Relaxed point defects in In2CaI4 (Pnma)

Each is one defect in a periodic cell, named by the atoms that it adds and removes. Nearby atoms may have rearranged, and its site needn't be the most stable one. Unless it was free, the lattice is the bulk crystal's, which may come from another functional.

In in place of one I atom (Ca12I47In25, charge -2), relaxed in r2SCAN:
84
Lattice="0 -13.9044 0 -14.119 0 0 0 0 -17.133" pbc="T T T"
I -4.014 -8.136 -17.022
I -4.05 -3.491 -16.992
I -4.003 -12.77 -16.927
In -6.537 -1.145 -15.86
In -6.539 -10.444 -15.847
In -6.602 -5.853 -15.821
In -12.044 -12.775 -15.709
In -12.064 -8.093 -15.652
In -12.005 -3.424 -15.622
I -0.682 -5.789 -15.505
I -0.669 -10.464 -15.444
I -0.673 -1.176 -15.422
Ca -2.473 -8.11 -14.3
Ca -2.491 -3.507 -14.289
I -8.11 -12.757 -14.203
Ca -2.43 -12.76 -14.192
I -8.152 -8.204 -14.157
I -8.112 -3.5 -14.233
I -4.476 -5.82 -13.365
I -4.441 -10.438 -13.338
I -4.439 -1.185 -13.321
I -11.466 -5.956 -12.453
I -11.399 -1.268 -12.476
I -11.452 -10.673 -11.991
I -1.228 -8.211 -11.537
Ca -9.508 -3.636 -11.487
I -1.193 -3.579 -11.535
Ca -9.339 -12.939 -11.408
I -1.179 -12.758 -11.383
Ca -9.488 -8.228 -11.365
I -7.648 -5.87 -10.372
In -4.312 -12.709 -10.27
I -7.589 -1.342 -10.339
I -7.631 -10.509 -10.235
In -4.625 -3.582 -10.164
In -4.805 -8.101 -10.033
In -13.786 -5.98 -9.968
In -12.94 -0.718 -9.624
In -13.183 -10.276 -8.997
In -11.2 -12.44 -8.792
I -10.926 -3.569 -8.761
I -10.862 -7.984 -8.59
I -3.05 -5.808 -8.387
I -3.091 -1.233 -8.404
I -3.088 -10.353 -8.34
In -0.216 -3.084 -8.205
In -9.37 -0.789 -7.609
In -0.459 -12.761 -7.471
In -9.358 -10.584 -7.177
In -0.456 -7.972 -7.221
I -6.397 -12.787 -6.895
I -6.41 -8.05 -6.9
I -6.441 -3.518 -6.896
In -9.542 -5.698 -6.632
I -12.772 -1.031 -5.803
Ca -4.715 -10.429 -5.726
Ca -4.631 -5.763 -5.718
Ca -4.682 -1.215 -5.731
I -12.775 -5.671 -5.593
I -13.135 -10.384 -5.493
I -2.763 -12.77 -4.668
I -2.775 -8.122 -4.597
I -2.717 -3.46 -4.639
I -9.65 -12.708 -3.765
I -9.661 -8.09 -3.701
I -9.629 -3.462 -3.708
I -5.971 -10.431 -2.876
I -5.974 -5.79 -2.893
I -5.975 -1.164 -2.883
Ca -11.638 -1.14 -2.926
Ca -11.629 -10.422 -2.817
Ca -11.661 -5.775 -2.775
In -2.627 -1.18 -1.853
In -2.588 -10.488 -1.802
In -2.587 -5.769 -1.809
I -13.469 -12.766 -1.698
I -13.476 -8.112 -1.655
I -13.468 -3.427 -1.707
In -7.638 -12.729 -1.204
In -7.606 -8.108 -1.175
In -7.595 -3.481 -1.182
I -10.163 -10.435 -0.073
I -10.168 -1.153 -0.139
I -10.187 -5.803 -0.037

In in place of one I atom (Ca12I47In25, charge -4), relaxed in r2SCAN:
84
Lattice="0 -13.9044 0 -14.119 0 0 0 0 -17.133" pbc="T T T"
I -3.972 -12.731 -16.996
I -3.977 -8.123 -17.043
I -4.007 -3.481 -17.025
In -6.507 -10.439 -15.95
In -6.535 -5.795 -15.934
In -6.528 -1.149 -15.939
In -11.903 -12.733 -15.532
I -0.637 -10.407 -15.437
I -0.662 -5.791 -15.428
In -11.835 -3.501 -15.352
I -0.645 -1.174 -15.425
In -11.665 -8.067 -15.258
I -8.096 -12.728 -14.325
Ca -2.403 -12.738 -14.257
I -8.135 -8.109 -14.274
Ca -2.464 -8.104 -14.297
I -8.083 -3.493 -14.279
Ca -2.483 -3.485 -14.3
I -4.46 -10.433 -13.433
I -4.509 -5.808 -13.444
I -4.456 -1.139 -13.433
I -11.345 -1.239 -12.706
I -11.378 -10.342 -12.632
I -11.356 -5.785 -12.523
Ca -9.489 -12.751 -11.543
I -1.402 -8.086 -11.481
Ca -9.418 -3.467 -11.463
I -1.428 -3.495 -11.48
I -1.224 -12.736 -11.44
Ca -9.424 -8.105 -11.44
I -7.567 -1.155 -10.509
In -4.429 -12.723 -10.354
I -7.596 -10.425 -10.446
I -7.616 -5.79 -10.375
In -4.743 -8.109 -10.08
In -4.687 -3.451 -10.14
In -12.727 -0.57 -9.466
In -12.692 -11.126 -9.437
In -13.993 -5.844 -8.909
In -10.635 -12.822 -8.654
I -10.906 -8.042 -8.732
I -10.886 -3.55 -8.737
In -0.221 -8.837 -8.496
In -0.28 -2.837 -8.47
I -3.16 -10.453 -8.352
I -3.161 -1.11 -8.367
I -3.144 -5.778 -8.343
In -0.23 -12.74 -7.225
In -9.693 -10.617 -6.87
I -6.457 -8.085 -6.868
I -6.531 -12.746 -6.785
I -6.477 -3.493 -6.841
In -9.644 -5.787 -6.719
In -9.88 -1.03 -6.7
Ca -4.747 -10.425 -5.695
I -12.799 -5.768 -5.665
Ca -4.693 -5.787 -5.679
Ca -4.748 -1.16 -5.708
I -12.946 -10.313 -5.561
I -13.056 -1.274 -5.511
I -2.831 -12.738 -4.555
I -2.809 -8.131 -4.588
I -2.796 -3.453 -4.602
I -9.727 -12.749 -3.697
I -9.682 -8.08 -3.653
I -9.686 -3.506 -3.627
I -6.052 -10.425 -2.877
I -6.027 -5.787 -2.874
I -6.019 -1.158 -2.868
Ca -11.684 -10.395 -2.799
Ca -11.742 -5.798 -2.814
Ca -11.699 -1.184 -2.784
In -2.54 -1.175 -1.864
In -2.412 -10.411 -1.798
In -2.455 -5.796 -1.821
I -13.501 -12.734 -1.667
I -13.558 -8.111 -1.692
I -13.543 -3.483 -1.665
In -7.625 -12.734 -1.195
In -7.634 -8.093 -1.172
In -7.654 -3.502 -1.147
I -10.163 -10.424 -0.089
I -10.164 -5.784 -0.102
I -10.189 -1.162 -0.073

In in place of one I atom (Ca12I47In25, charge +1, atomic moments summing to 0.4 μB), relaxed in r2SCAN:
84
Lattice="0 -13.9044 0 -14.119 0 0 0 0 -17.133" pbc="T T T"
I -4.005 -12.747 -17.074
I -4.048 -8.205 -17.057
I -4.043 -3.389 -17.05
In -6.595 -10.536 -15.918
In -6.586 -1.057 -15.921
In -6.602 -5.799 -15.791
I -0.67 -10.435 -15.455
In -11.726 -12.738 -15.373
In -11.678 -8.037 -15.37
I -0.754 -5.794 -15.423
In -11.67 -3.538 -15.364
I -0.674 -1.157 -15.447
Ca -2.518 -12.747 -14.338
Ca -2.542 -8.116 -14.317
Ca -2.541 -3.478 -14.309
I -8.297 -12.75 -14.187
I -8.267 -8.13 -14.22
I -8.261 -3.465 -14.215
I -4.481 -10.456 -13.339
I -4.505 -5.799 -13.307
I -4.477 -1.142 -13.34
I -11.515 -10.427 -12.392
I -11.516 -5.794 -12.364
I -11.52 -1.16 -12.388
I -1.167 -12.749 -11.54
I -1.163 -8.104 -11.532
I -1.163 -3.496 -11.526
Ca -9.543 -12.743 -11.361
Ca -9.536 -8.121 -11.388
Ca -9.535 -3.468 -11.387
In -4.599 -12.746 -10.279
I -7.714 -10.424 -10.241
I -7.74 -5.8 -10.244
I -7.725 -1.158 -10.237
In -4.723 -8.088 -10.105
In -4.741 -3.496 -10.091
In -13.702 -10.413 -9.877
In -13.699 -5.806 -9.863
In -13.706 -1.189 -9.877
I -11.05 -12.744 -8.661
I -11.048 -8.13 -8.67
I -11.04 -3.459 -8.666
I -3.003 -10.412 -8.473
I -3.012 -1.173 -8.466
I -2.998 -5.788 -8.392
In -0.48 -12.745 -7.21
In -0.438 -8.128 -7.202
In -0.441 -3.451 -7.204
I -6.251 -12.745 -7.066
In -9.251 -10.464 -7.095
In -9.255 -5.797 -7.126
In -9.259 -1.121 -7.094
I -6.318 -8.092 -6.949
I -6.322 -3.496 -6.947
Ca -4.519 -10.429 -5.769
Ca -4.524 -1.162 -5.761
Ca -4.549 -5.796 -5.707
I -12.879 -10.484 -5.585
I -13.027 -5.791 -5.601
I -12.874 -1.099 -5.585
I -2.615 -12.752 -4.696
I -2.633 -8.141 -4.68
I -2.634 -3.455 -4.679
In -8.565 -12.721 -4.147
I -9.745 -8.109 -3.837
I -9.75 -3.468 -3.829
I -6.293 -10.561 -3.212
I -6.309 -1.014 -3.212
I -5.995 -5.789 -2.969
Ca -11.825 -10.183 -2.752
Ca -11.669 -5.792 -2.838
Ca -11.832 -1.403 -2.747
I -13.274 -12.745 -1.752
I -13.539 -7.984 -1.58
In -2.447 -5.796 -1.565
I -13.543 -3.603 -1.577
In -2.091 -10.446 -1.396
In -2.092 -1.147 -1.388
In -7.587 -8.102 -1.314
In -7.585 -3.478 -1.31
In -7.924 -12.741 -1.066
I -10.082 -5.79 -0.158
I -10.192 -10.388 -0.143
I -10.188 -1.186 -0.142

In in place of one I atom (Ca12I47In25, charge -1, atomic moments summing to 0.4 μB), relaxed in r2SCAN:
84
Lattice="0 -13.9044 0 -14.119 0 0 0 0 -17.133" pbc="T T T"
I -4.008 -8.14 -17.006
I -4.056 -3.501 -16.983
I -4.005 -12.767 -16.917
In -6.536 -1.154 -15.863
In -12.047 -12.775 -15.77
In -6.547 -10.443 -15.832
In -6.62 -5.879 -15.801
In -12.044 -8.088 -15.668
In -12.021 -3.431 -15.719
I -0.675 -10.45 -15.457
I -0.688 -5.79 -15.498
I -0.694 -1.186 -15.459
Ca -2.473 -8.112 -14.293
Ca -2.495 -3.512 -14.289
I -8.138 -12.764 -14.214
Ca -2.421 -12.762 -14.196
I -8.117 -3.515 -14.236
I -8.173 -8.217 -14.131
I -4.435 -10.444 -13.319
I -4.472 -5.827 -13.347
I -4.436 -1.186 -13.323
I -11.423 -1.334 -12.488
I -11.465 -5.967 -12.404
I -11.495 -10.668 -11.992
Ca -9.423 -12.966 -11.473
I -1.202 -8.199 -11.524
Ca -9.478 -3.667 -11.487
I -1.214 -3.568 -11.516
I -1.166 -12.773 -11.387
Ca -9.489 -8.271 -11.342
I -7.63 -1.306 -10.353
In -4.281 -12.724 -10.283
I -7.656 -5.91 -10.337
I -7.741 -10.611 -10.169
In -4.589 -3.544 -10.189
In -4.775 -8.125 -10.048
In -13.771 -5.954 -10.006
In -12.901 -0.866 -9.707
In -13.228 -10.179 -9.069
In -11.316 -12.468 -8.699
I -10.885 -3.533 -8.739
I -10.9 -8.016 -8.565
I -3.069 -5.815 -8.391
I -2.995 -1.207 -8.36
I -3.041 -10.367 -8.335
In -0.252 -3.153 -8.113
In -9.372 -0.819 -7.605
In -0.604 -12.692 -7.36
In -9.466 -10.548 -7.079
In -0.477 -7.871 -7.138
I -6.379 -12.782 -6.866
I -6.413 -8.087 -6.9
I -6.445 -3.484 -6.91
In -9.469 -5.681 -6.62
I -12.69 -0.945 -5.893
Ca -4.68 -10.433 -5.715
Ca -4.659 -5.762 -5.72
Ca -4.659 -1.209 -5.716
I -12.808 -5.616 -5.613
I -13.158 -10.333 -5.494
I -2.686 -12.775 -4.714
I -2.698 -3.481 -4.674
I -2.734 -8.083 -4.643
I -9.641 -12.676 -3.787
I -9.628 -3.461 -3.753
I -9.668 -8.095 -3.737
Ca -11.617 -1.122 -2.961
I -5.924 -10.437 -2.872
I -5.981 -5.802 -2.897
I -5.95 -1.156 -2.879
Ca -11.637 -10.413 -2.815
Ca -11.657 -5.773 -2.789
In -2.55 -5.767 -1.784
In -2.599 -1.207 -1.785
I -13.469 -12.768 -1.721
In -2.536 -10.479 -1.694
I -13.479 -8.092 -1.663
I -13.464 -3.404 -1.744
In -7.627 -12.725 -1.218
In -7.592 -8.122 -1.195
In -7.583 -3.477 -1.194
I -10.153 -1.141 -0.184
I -10.163 -10.43 -0.085
I -10.164 -5.804 -0.068

In in place of one I atom (Ca12I47In25, charge -3, atomic moments summing to 0.4 μB), relaxed in r2SCAN:
84
Lattice="0 -13.9044 0 -14.119 0 0 0 0 -17.133" pbc="T T T"
I -3.967 -8.1 -17.053
I -3.949 -12.733 -17.002
I -3.992 -3.499 -17.034
In -6.506 -10.444 -15.922
In -6.531 -5.797 -15.893
In -6.517 -1.148 -15.913
In -11.971 -12.734 -15.624
I -0.632 -10.404 -15.449
I -0.639 -5.795 -15.433
In -11.882 -3.516 -15.375
I -0.647 -1.179 -15.445
In -11.735 -8.036 -15.299
I -8.111 -12.741 -14.288
I -8.153 -8.116 -14.259
Ca -2.454 -8.108 -14.295
Ca -2.468 -3.482 -14.293
Ca -2.387 -12.74 -14.245
I -8.093 -3.477 -14.246
I -4.439 -10.435 -13.408
I -4.469 -5.802 -13.393
I -4.444 -1.141 -13.397
I -11.408 -10.336 -12.552
I -11.406 -1.217 -12.552
I -11.36 -5.78 -12.483
Ca -9.503 -12.727 -11.531
I -1.316 -8.109 -11.495
I -1.331 -3.507 -11.497
I -1.183 -12.738 -11.439
Ca -9.421 -8.064 -11.425
Ca -9.424 -3.481 -11.445
In -4.427 -12.731 -10.354
I -7.654 -10.433 -10.397
I -7.663 -1.114 -10.398
I -7.6 -5.773 -10.341
In -4.67 -3.447 -10.176
In -4.692 -8.132 -10.14
In -12.624 -11.028 -9.609
In -12.749 -0.638 -9.552
In -14.017 -5.837 -8.78
I -10.916 -8.056 -8.711
I -10.95 -3.531 -8.742
In -10.692 -12.818 -8.55
In -0.231 -8.854 -8.525
In -0.335 -2.839 -8.483
I -3.122 -10.484 -8.376
I -3.17 -5.79 -8.398
I -3.144 -1.106 -8.388
In -0.246 -12.745 -7.235
In -9.597 -10.556 -6.853
I -6.468 -8.084 -6.892
I -6.474 -3.495 -6.869
I -6.531 -12.744 -6.803
In -9.664 -5.769 -6.716
In -9.788 -1.117 -6.692
Ca -4.739 -10.413 -5.716
Ca -4.693 -5.791 -5.698
Ca -4.746 -1.173 -5.721
I -12.964 -10.363 -5.572
I -12.848 -5.773 -5.637
I -12.994 -1.254 -5.547
I -2.79 -12.745 -4.662
I -2.809 -8.127 -4.658
I -2.788 -3.46 -4.685
I -9.741 -12.752 -3.701
I -9.72 -8.073 -3.655
I -9.716 -3.506 -3.63
I -6.019 -10.426 -2.881
I -6.01 -5.782 -2.882
I -5.983 -1.164 -2.867
Ca -11.702 -10.408 -2.788
Ca -11.762 -5.796 -2.794
Ca -11.702 -1.178 -2.773
In -2.436 -5.793 -1.854
In -2.444 -10.384 -1.795
In -2.528 -1.2 -1.843
I -13.534 -12.752 -1.658
I -13.567 -8.111 -1.681
I -13.553 -3.472 -1.655
In -7.602 -12.738 -1.216
In -7.619 -8.092 -1.195
In -7.628 -3.493 -1.173
I -10.176 -10.417 -0.069
I -10.19 -5.775 -0.063
I -10.198 -1.17 -0.05

In in place of one Ca atom (Ca11I48In25, charge +1), relaxed in r2SCAN:
84
Lattice="0 -13.9044 0 -14.119 0 0 0 0 -17.133" pbc="T T T"
I -3.99 -12.744 -17.017
I -4.054 -8.153 -16.973
I -4.058 -3.447 -16.974
In -6.594 -5.8 -15.818
In -11.977 -12.741 -15.663
In -6.597 -10.456 -15.741
In -11.869 -8.108 -15.673
In -11.874 -3.473 -15.672
In -6.606 -1.136 -15.738
I -0.702 -10.422 -15.469
I -0.725 -5.792 -15.488
I -0.708 -1.17 -15.471
Ca -2.497 -12.746 -14.301
Ca -2.505 -8.108 -14.283
Ca -2.511 -3.482 -14.283
I -8.179 -8.136 -14.175
I -8.175 -3.463 -14.17
I -8.245 -12.757 -13.934
I -4.431 -10.437 -13.262
I -4.446 -5.798 -13.268
I -4.434 -1.151 -13.266
I -11.443 -10.6 -12.372
I -11.503 -5.802 -12.409
I -11.441 -1.007 -12.362
I -1.147 -12.748 -11.523
I -1.095 -8.118 -11.532
I -1.097 -3.473 -11.531
In -9.588 -12.758 -11.373
Ca -9.563 -8.12 -11.421
Ca -9.56 -3.482 -11.421
I -7.84 -10.58 -10.306
I -7.76 -5.798 -10.252
I -7.836 -1.025 -10.299
In -4.742 -12.74 -10.129
In -4.725 -8.098 -10.124
In -4.736 -3.491 -10.121
In -13.629 -5.802 -9.865
In -13.749 -10.445 -9.822
In -13.763 -1.15 -9.819
I -11.013 -12.764 -8.827
I -11.054 -8.142 -8.706
I -11.05 -3.451 -8.712
I -3.056 -5.787 -8.471
I -3.036 -1.17 -8.455
I -3.028 -10.419 -8.443
In -0.49 -12.741 -7.233
In -0.439 -8.1 -7.227
In -0.433 -3.475 -7.228
In -9.342 -5.799 -7.066
I -6.371 -8.142 -6.952
I -6.354 -12.745 -6.92
In -9.388 -10.404 -6.898
I -6.379 -3.448 -6.948
In -9.397 -1.198 -6.882
Ca -4.593 -5.794 -5.76
I -12.901 -10.453 -5.652
Ca -4.556 -10.431 -5.737
Ca -4.558 -1.156 -5.739
I -12.953 -5.79 -5.627
I -12.897 -1.123 -5.648
I -2.58 -12.745 -4.738
I -2.61 -8.094 -4.738
I -2.614 -3.493 -4.743
I -9.654 -8.117 -3.86
I -9.66 -3.457 -3.855
I -9.649 -12.745 -3.848
I -5.917 -10.427 -2.968
I -5.93 -5.796 -2.97
I -5.915 -1.151 -2.965
Ca -11.597 -10.428 -2.831
Ca -11.597 -5.79 -2.848
Ca -11.603 -1.15 -2.824
I -13.438 -12.739 -1.698
I -13.409 -8.104 -1.679
I -13.414 -3.476 -1.68
In -2.286 -10.421 -1.544
In -2.331 -5.794 -1.505
In -2.298 -1.166 -1.543
In -7.488 -12.742 -1.32
In -7.509 -8.116 -1.335
In -7.51 -3.468 -1.336
I -10.114 -10.455 -0.105
I -10.106 -5.787 -0.127
I -10.116 -1.133 -0.101

In in place of one Ca atom (Ca11I48In25, charge -1), relaxed in r2SCAN:
84
Lattice="0 -13.9044 0 -14.119 0 0 0 0 -17.133" pbc="T T T"
I -3.96 -8.093 -17.073
I -3.963 -3.501 -17.079
I -4.018 -12.748 -17.04
In -6.563 -10.416 -15.929
In -6.557 -1.181 -15.929
In -6.63 -5.799 -15.841
In -11.621 -12.745 -15.473
I -0.697 -10.433 -15.474
I -0.687 -5.8 -15.461
I -0.703 -1.157 -15.478
In -11.783 -8.113 -15.443
In -11.778 -3.473 -15.434
I -8.093 -12.756 -14.425
Ca -2.52 -12.749 -14.312
Ca -2.523 -8.116 -14.322
Ca -2.522 -3.482 -14.326
I -8.198 -8.115 -14.181
I -8.198 -3.478 -14.181
I -4.48 -10.43 -13.339
I -4.482 -5.798 -13.344
I -4.478 -1.171 -13.344
I -11.595 -10.218 -12.488
I -11.605 -1.37 -12.492
I -11.511 -5.798 -12.417
I -1.109 -12.76 -11.566
In -9.518 -12.742 -11.468
I -1.181 -8.089 -11.54
I -1.179 -3.505 -11.542
Ca -9.56 -8.105 -11.399
Ca -9.567 -3.482 -11.4
I -7.787 -5.792 -10.202
I -7.654 -10.241 -10.138
I -7.669 -1.348 -10.133
In -4.906 -12.744 -10.042
In -13.647 -10.404 -9.963
In -4.943 -8.104 -10.009
In -4.946 -3.473 -10.005
In -13.639 -1.192 -9.955
In -13.725 -5.798 -9.913
I -11.075 -8.102 -8.683
I -11.082 -3.51 -8.681
I -11.133 -12.745 -8.562
I -3.089 -10.429 -8.464
I -3.085 -1.149 -8.46
I -3.011 -5.787 -8.375
In -0.344 -12.737 -7.298
In -0.471 -8.102 -7.287
In -0.477 -3.482 -7.282
In -9.315 -10.442 -7.085
In -9.341 -1.155 -7.084
In -9.361 -5.802 -6.982
I -6.367 -12.754 -6.883
I -6.335 -8.076 -6.813
I -6.339 -3.518 -6.81
Ca -4.53 -10.437 -5.719
Ca -4.49 -5.795 -5.667
Ca -4.532 -1.158 -5.718
I -13.04 -10.397 -5.572
I -13.001 -5.797 -5.596
I -13.036 -1.18 -5.581
I -2.608 -12.753 -4.718
I -2.575 -8.136 -4.71
I -2.579 -3.454 -4.703
I -9.706 -12.747 -3.843
I -9.693 -8.095 -3.831
I -9.693 -3.484 -3.828
I -5.947 -10.418 -2.977
I -5.948 -1.156 -2.977
I -5.922 -5.792 -2.945
Ca -11.636 -10.422 -2.836
Ca -11.637 -5.79 -2.817
Ca -11.644 -1.163 -2.833
I -13.424 -8.115 -1.653
I -13.438 -3.475 -1.662
I -13.41 -12.74 -1.636
In -2.218 -10.435 -1.532
In -2.174 -5.798 -1.546
In -2.222 -1.156 -1.537
In -7.557 -12.741 -1.33
In -7.51 -8.097 -1.303
In -7.508 -3.477 -1.299
I -10.11 -10.393 -0.136
I -10.107 -5.785 -0.123
I -10.116 -1.187 -0.133
